Relaxed structures from a DFT study of Ti on Si's site at the extrinsic stacking fault on (111) in Si (Fd-3m)

They can include metastable forms, forms that only their symmetry keeps from distorting, and reference structures, such as a clean host or a free molecule. Many lattices were held, and may come from another functional. Learned potentials proposed many of the starting structures, and made any amorphous part.

A periodic cell with the fault and a point defect at one site (239 Si and 1 Ti atoms), relaxed in r2SCAN:
240
Lattice="11.54 -6.6626 0 0 13.3252 0 0 0 31.4439" pbc="T T T"
Si 9.599 -3.327 2.338
Si 3.848 -0.133 2.285
Si 7.696 -0.001 2.335
Si 11.528 0.015 2.338
Si 9.635 3.335 2.338
Si 1.807 3.4 2.285
Si 5.887 3.4 2.286
Si 3.847 6.666 2.335
Si 7.705 6.678 2.337
Si 11.537 6.661 2.336
Si 1.917 9.977 2.338
Si 5.777 9.977 2.338
Si 7.694 -4.441 3.128
Si 11.508 -4.445 3.127
Si 5.789 -1.136 3.126
Si 9.617 -1.11 3.125
Ti 3.847 2.222 3.13
Si 7.726 2.219 3.127
Si 1.91 5.582 3.127
Si 5.783 5.582 3.127
Si 9.616 5.553 3.125
Si 0 8.884 3.128
Si 3.847 8.885 3.125
Si 1.905 12.189 3.126
Si 7.694 -4.441 5.483
Si 11.538 -4.439 5.484
Si 5.77 -1.113 5.484
Si 9.615 -1.108 5.481
Si 7.696 2.223 5.484
Si 1.921 5.554 5.484
Si 5.773 5.555 5.484
Si 9.618 5.554 5.481
Si 0 8.884 5.483
Si 3.847 8.882 5.481
Si 1.924 12.212 5.484
Si 3.847 2.222 5.634
Si 9.617 -5.551 6.269
Si 7.694 -2.22 6.269
Si 11.538 -2.219 6.268
Si 1.902 1.099 6.297
Si 5.792 1.098 6.297
Si 9.618 1.112 6.27
Si 7.695 4.444 6.268
Si 3.847 4.468 6.298
Si 1.923 7.775 6.27
Si 5.771 7.775 6.27
Si 0 11.105 6.27
Si 3.847 11.103 6.268
Si 3.847 -2.222 8.624
Si 7.695 -2.222 8.626
Si 1.908 1.102 8.647
Si 5.785 1.102 8.647
Si 9.618 1.109 8.626
Si 0 4.443 8.624
Si 7.693 4.442 8.624
Si 11.538 4.441 8.626
Si 3.847 4.46 8.647
Si 1.924 7.776 8.626
Si 5.77 7.776 8.626
Si 9.615 7.772 8.626
Si 5.771 -3.329 9.41
Si 9.618 -3.332 9.409
Si 3.847 -0.001 9.41
Si 7.705 -0.007 9.424
Si 1.923 3.332 9.409
Si 5.771 3.332 9.409
Si 9.615 3.33 9.409
Si 0.002 6.663 9.409
Si 3.847 6.676 9.424
Si 7.692 6.663 9.409
Si 11.529 6.656 9.424
Si 1.922 9.996 9.41
Si 5.771 -3.331 11.763
Si 9.617 -3.332 11.763
Si 3.847 -0.001 11.763
Si 7.699 -0.004 11.773
Si 1.923 3.332 11.762
Si 5.771 3.331 11.762
Si 9.616 3.33 11.763
Si 0.001 6.662 11.763
Si 3.847 6.67 11.773
Si 7.692 6.662 11.763
Si 11.534 6.659 11.772
Si 1.923 9.995 11.763
Si 3.847 2.221 12.548
Si 0 8.883 12.55
Si 7.694 -4.442 12.55
Si 1.923 -1.11 12.551
Si 5.771 -1.111 12.551
Si 9.622 -1.113 12.555
Si 0 2.22 12.551
Si 7.694 2.22 12.551
Si 9.612 5.549 12.555
Si 1.924 5.553 12.551
Si 5.77 5.552 12.551
Si 3.847 8.889 12.556
Si 7.693 -4.442 14.923
Si 1.923 -1.111 14.924
Si 5.771 -1.111 14.924
Si 9.62 -1.112 14.927
Si 0 2.22 14.923
Si 3.847 2.22 14.921
Si 7.694 2.22 14.924
Si 1.924 5.552 14.924
Si 5.77 5.552 14.924
Si 9.614 5.55 14.926
Si 0.001 8.883 14.923
Si 3.847 8.886 14.927
Si 5.771 -3.331 15.712
Si 9.617 -3.333 15.711
Si 3.847 0 15.709
Si 7.695 -0.001 15.71
Si 1.924 3.33 15.708
Si 5.77 3.33 15.709
Si 9.617 3.329 15.711
Si 0.002 6.663 15.711
Si 3.847 6.663 15.71
Si 7.692 6.662 15.711
Si 11.539 6.661 15.71
Si 1.923 9.994 15.712
Si 5.771 -3.331 18.062
Si 9.617 -3.332 18.061
Si 0 0 18.06
Si 3.847 0 18.059
Si 7.694 0 18.06
Si 1.924 3.331 18.059
Si 5.77 3.331 18.059
Si 9.617 3.33 18.061
Si 0.001 6.663 18.061
Si 3.847 6.663 18.06
Si 7.693 6.662 18.061
Si 1.924 9.994 18.061
Si 9.617 -5.553 18.846
Si 3.847 -2.221 18.847
Si 7.694 -2.221 18.847
Si 1.924 1.11 18.845
Si 5.77 1.11 18.845
Si 9.617 1.11 18.847
Si 0.001 4.441 18.846
Si 3.847 4.441 18.845
Si 7.693 4.441 18.846
Si 1.924 7.773 18.847
Si 5.77 7.773 18.847
Si 0 11.104 18.847
Si 9.617 -5.552 21.219
Si 3.847 -2.221 21.22
Si 7.693 -2.221 21.219
Si 1.925 1.111 21.217
Si 5.769 1.111 21.217
Si 9.617 1.11 21.219
Si 0 4.441 21.219
Si 3.847 4.44 21.217
Si 7.694 4.441 21.219
Si 1.923 7.772 21.219
Si 5.77 7.772 21.219
Si 0.001 11.104 21.219
Si 5.771 -3.332 22.007
Si 9.617 -3.331 22.006
Si 0.002 0.001 22.003
Si 3.847 0 22.006
Si 7.692 0 22.004
Si 1.924 3.331 22.006
Si 5.77 3.331 22.006
Si 9.617 3.331 22.006
Si 0 6.662 22.006
Si 3.847 6.661 22.003
Si 7.694 6.662 22.006
Si 1.924 9.993 22.007
Si 5.77 -3.332 24.359
Si 9.616 -3.331 24.359
Si 0.002 0.001 24.354
Si 3.847 0 24.359
Si 7.691 0.001 24.354
Si 1.923 3.331 24.359
Si 5.77 3.331 24.359
Si 9.618 3.331 24.359
Si -0.001 6.663 24.359
Si 3.847 6.659 24.354
Si 7.694 6.663 24.359
Si 1.923 9.993 24.359
Si 7.693 -4.442 25.143
Si 1.923 -1.111 25.141
Si 5.77 -1.111 25.141
Si 9.613 -1.108 25.137
Si 0 2.221 25.14
Si 3.847 2.221 25.144
Si 7.694 2.221 25.141
Si 1.923 5.552 25.141
Si 5.77 5.552 25.14
Si 9.621 5.554 25.136
Si 0 8.883 25.143
Si 3.847 8.879 25.137
Si 7.693 -4.442 27.498
Si 5.77 -1.112 27.495
Si 9.609 -1.106 27.489
Si -0.001 2.221 27.494
Si 3.847 2.22 27.499
Si 7.695 2.221 27.495
Si 1.922 5.552 27.495
Si 5.771 5.553 27.494
Si 9.624 5.556 27.489
Si 0 8.883 27.498
Si 3.847 8.875 27.489
Si 1.923 12.213 27.495
Si 9.617 -5.551 28.282
Si 7.692 -2.221 28.282
Si 11.531 -2.216 28.265
Si 1.922 1.109 28.281
Si 5.772 1.11 28.281
Si 9.616 1.111 28.282
Si 3.847 4.443 28.28
Si 7.702 4.447 28.265
Si 1.923 7.772 28.282
Si 5.771 7.772 28.282
Si 0.001 11.105 28.282
Si 3.847 11.094 28.265
Si 9.616 -5.552 30.638
Si 7.694 -2.221 30.638
Si 11.527 -2.213 30.614
Si 1.92 1.108 30.636
Si 5.774 1.108 30.636
Si 9.618 1.111 30.638
Si 3.847 4.446 30.635
Si 7.706 4.45 30.614
Si 1.923 7.774 30.638
Si 5.77 7.774 30.638
Si 0 11.104 30.638
Si 3.847 11.09 30.614
Si 5.77 -3.331 31.424
Si 9.617 -3.331 31.424
Si 3.847 -0.018 31.391
Si 7.696 -0.001 31.424
Si 1.908 3.34 31.39
Si 5.786 3.341 31.391
Si 9.617 3.332 31.424
Si 0 6.663 31.424
Si 3.847 6.665 31.424
Si 7.693 6.663 31.424
Si 11.538 6.662 31.424
Si 1.923 9.994 31.424

A periodic cell with the fault and a point defect at one site (239 Si and 1 Ti atoms), relaxed in r2SCAN:
240
Lattice="11.54 -6.6626 0 0 13.3252 0 0 0 31.4439" pbc="T T T"
Si 5.769 -3.331 2.341
Si 9.614 -3.33 2.344
Si 3.85 0.001 2.344
Si 7.693 0 2.344
Si 1.926 3.333 2.344
Si 5.771 3.332 2.341
Si 9.616 3.328 2.344
Si 0 6.661 2.341
Si 3.847 6.663 2.344
Si 7.69 6.664 2.343
Si 1.923 9.991 2.344
Si 0.001 0 2.496
Si 7.692 -4.441 3.128
Si 5.771 -1.111 3.13
Si 9.617 -1.109 3.13
Si 3.848 2.222 3.128
Si 7.693 2.221 3.129
Si 1.923 5.554 3.13
Si 5.77 5.552 3.129
Si 0 8.882 3.127
Si 3.847 8.883 3.13
Si 1.946 -1.123 3.157
Si 0 2.247 3.157
Si 9.595 5.54 3.157
Si 7.692 -4.442 5.483
Si 1.938 -1.12 5.507
Si 5.771 -1.113 5.486
Si 9.616 -1.109 5.486
Si -0.001 2.238 5.506
Si 3.847 2.221 5.483
Si 7.69 2.22 5.486
Si 9.601 5.543 5.506
Si 1.922 5.554 5.486
Si 5.767 5.55 5.486
Si -0.001 8.883 5.483
Si 3.848 8.882 5.486
Si 9.615 -5.552 6.269
Si 3.858 -2.228 6.285
Si 7.695 -2.222 6.269
Si 1.924 1.111 6.269
Si 5.768 1.108 6.269
Si 9.615 1.112 6.269
Si 3.844 4.441 6.269
Si 7.681 4.435 6.285
Si 0 4.455 6.285
Si 1.923 7.775 6.269
Si 5.77 7.771 6.269
Si -0.001 11.103 6.27
Si 7.694 -2.222 8.625
Si 1.923 1.11 8.624
Si 5.769 1.109 8.624
Si 9.615 1.11 8.624
Si -0.001 4.448 8.636
Si 3.845 4.441 8.624
Si 7.686 4.437 8.635
Si 1.923 7.773 8.624
Si 5.77 7.771 8.625
Si 9.615 7.772 8.624
Si -0.001 11.103 8.625
Si 3.852 11.1 8.636
Si 5.775 -3.335 9.414
Si 9.616 -3.332 9.41
Si -0.001 -0.001 9.406
Si 3.846 -0.001 9.41
Si 7.693 -0.001 9.408
Si 1.923 3.331 9.409
Si 5.764 3.328 9.413
Si 9.615 3.33 9.41
Si -0.001 6.668 9.413
Si 3.846 6.662 9.408
Si 7.692 6.661 9.41
Si 1.923 9.993 9.41
Si 9.616 -3.332 11.762
Si 3.846 -0.001 11.762
Si 7.693 -0.001 11.761
Si 1.923 3.331 11.762
Si 5.767 3.329 11.764
Si 9.616 3.33 11.762
Si -0.001 6.665 11.764
Si 3.846 6.662 11.761
Si 7.692 6.661 11.762
Si 1.923 9.993 11.762
Si 5.772 9.991 11.765
Si -0.001 13.324 11.759
Si 1.923 -1.111 12.547
Si 5.77 -1.112 12.548
Si 9.617 -1.111 12.548
Si 0 2.22 12.547
Si 7.692 2.22 12.548
Si 1.923 5.552 12.548
Si 5.769 5.551 12.548
Si 9.616 5.551 12.547
Si 3.847 8.883 12.548
Si 7.695 -4.444 12.551
Si 3.845 2.219 12.551
Si -0.001 8.885 12.551
Si 7.694 -4.443 14.922
Si 1.923 -1.111 14.92
Si 5.77 -1.111 14.921
Si 9.617 -1.111 14.921
Si 0 2.22 14.92
Si 3.846 2.22 14.922
Si 7.693 2.22 14.921
Si 1.924 5.552 14.921
Si 5.77 5.552 14.921
Si 9.617 5.552 14.92
Si 0 8.884 14.922
Si 3.847 8.883 14.921
Si 5.77 -3.332 15.708
Si 9.617 -3.332 15.707
Si 0 0 15.707
Si 3.847 -0.001 15.707
Si 7.693 -0.001 15.707
Si 1.923 3.331 15.707
Si 5.77 3.33 15.708
Si 9.616 3.331 15.707
Si 0 6.662 15.707
Si 3.847 6.662 15.708
Si 7.693 6.662 15.707
Si 1.923 9.994 15.707
Si 5.771 -3.331 18.058
Si 9.617 -3.331 18.057
Si 0.001 0 18.057
Si 3.848 0.001 18.057
Si 7.694 0 18.057
Si 1.925 3.331 18.057
Si 5.771 3.332 18.058
Si 9.618 3.331 18.057
Si 0.001 6.663 18.057
Si 3.848 6.663 18.058
Si 7.694 6.664 18.057
Si 1.924 9.994 18.057
Si 9.617 -5.552 18.844
Si 3.846 -2.22 18.841
Si 7.694 -2.221 18.844
Si 1.924 1.111 18.844
Si 5.771 1.111 18.844
Si 9.617 1.111 18.843
Si 0.001 4.441 18.841
Si 3.847 4.442 18.844
Si 7.695 4.443 18.841
Si 1.924 7.773 18.844
Si 5.77 7.773 18.844
Si 0.001 11.105 18.844
Si 9.618 -5.551 21.217
Si 3.845 -2.219 21.213
Si 7.694 -2.22 21.216
Si 1.924 1.111 21.217
Si 5.772 1.112 21.217
Si 9.618 1.11 21.216
Si 0.001 4.44 21.212
Si 3.849 4.443 21.217
Si 7.697 4.444 21.213
Si 1.925 7.773 21.216
Si 5.77 7.774 21.217
Si 0.001 11.105 21.217
Si 5.768 -3.328 21.999
Si 9.618 -3.33 22.003
Si 0.001 0.001 22.006
Si 3.848 0.001 22.003
Si 7.695 0.001 22.005
Si 1.925 3.332 22.003
Si 5.775 3.334 21.999
Si 9.618 3.332 22.003
Si 0.001 6.659 21.999
Si 3.848 6.663 22.005
Si 7.694 6.664 22.003
Si 1.925 9.994 22.003
Si 5.764 -3.326 24.35
Si 5.778 3.336 24.35
Si 0.001 6.656 24.349
Si 9.617 -3.33 24.355
Si 0.001 0.001 24.36
Si 3.848 0.001 24.355
Si 7.694 0.001 24.358
Si 1.925 3.333 24.355
Si 9.617 3.331 24.355
Si 3.848 6.663 24.358
Si 7.693 6.664 24.356
Si 1.924 9.994 24.355
Si 7.686 -4.436 25.125
Si 1.925 -1.11 25.141
Si 5.77 -1.109 25.142
Si 9.617 -1.11 25.141
Si 0.001 2.223 25.141
Si 3.856 2.227 25.125
Si 7.695 2.222 25.142
Si 1.925 5.552 25.142
Si 5.772 5.554 25.142
Si 9.617 5.552 25.141
Si 0.001 8.875 25.125
Si 3.847 8.885 25.142
Si 7.681 -4.434 27.474
Si 1.927 -1.112 27.496
Si 5.771 -1.11 27.498
Si 9.617 -1.109 27.497
Si 0.001 2.226 27.496
Si 3.859 2.228 27.475
Si 7.693 2.221 27.498
Si 1.924 5.553 27.498
Si 5.77 5.553 27.498
Si 9.614 5.551 27.496
Si 0 8.87 27.474
Si 3.847 8.884 27.498
Si 9.602 -5.542 28.252
Si 3.849 -2.221 28.284
Si 7.694 -2.22 28.283
Si 1.939 1.12 28.252
Si 5.77 1.111 28.283
Si 9.617 1.111 28.283
Si 0.001 4.445 28.284
Si 3.847 4.442 28.283
Si 7.692 4.441 28.284
Si 1.924 7.774 28.283
Si 5.771 7.774 28.283
Si 0.001 11.087 28.252
Si 9.5 -5.485 30.59
Si 3.85 -2.222 30.639
Si 7.682 -2.205 30.641
Si 5.788 1.114 30.641
Si 9.61 1.094 30.641
Si 2.041 1.178 30.592
Si 0 4.445 30.639
Si 7.691 4.44 30.639
Si 3.858 4.456 30.641
Si 1.931 7.756 30.641
Si 5.752 7.776 30.641
Si 0 10.97 30.591
Si 5.771 -3.331 31.429
Si 9.603 -3.3 31.431
Ti 0 0.001 31.436
Si 3.88 -0.003 31.431
Si 7.694 0 31.432
Si 5.769 3.331 31.429
Si 9.598 3.306 31.431
Si 1.937 3.361 31.431
Si 0 6.664 31.429
Si 3.847 6.663 31.432
Si 7.661 6.66 31.43
Si 1.943 9.968 31.431
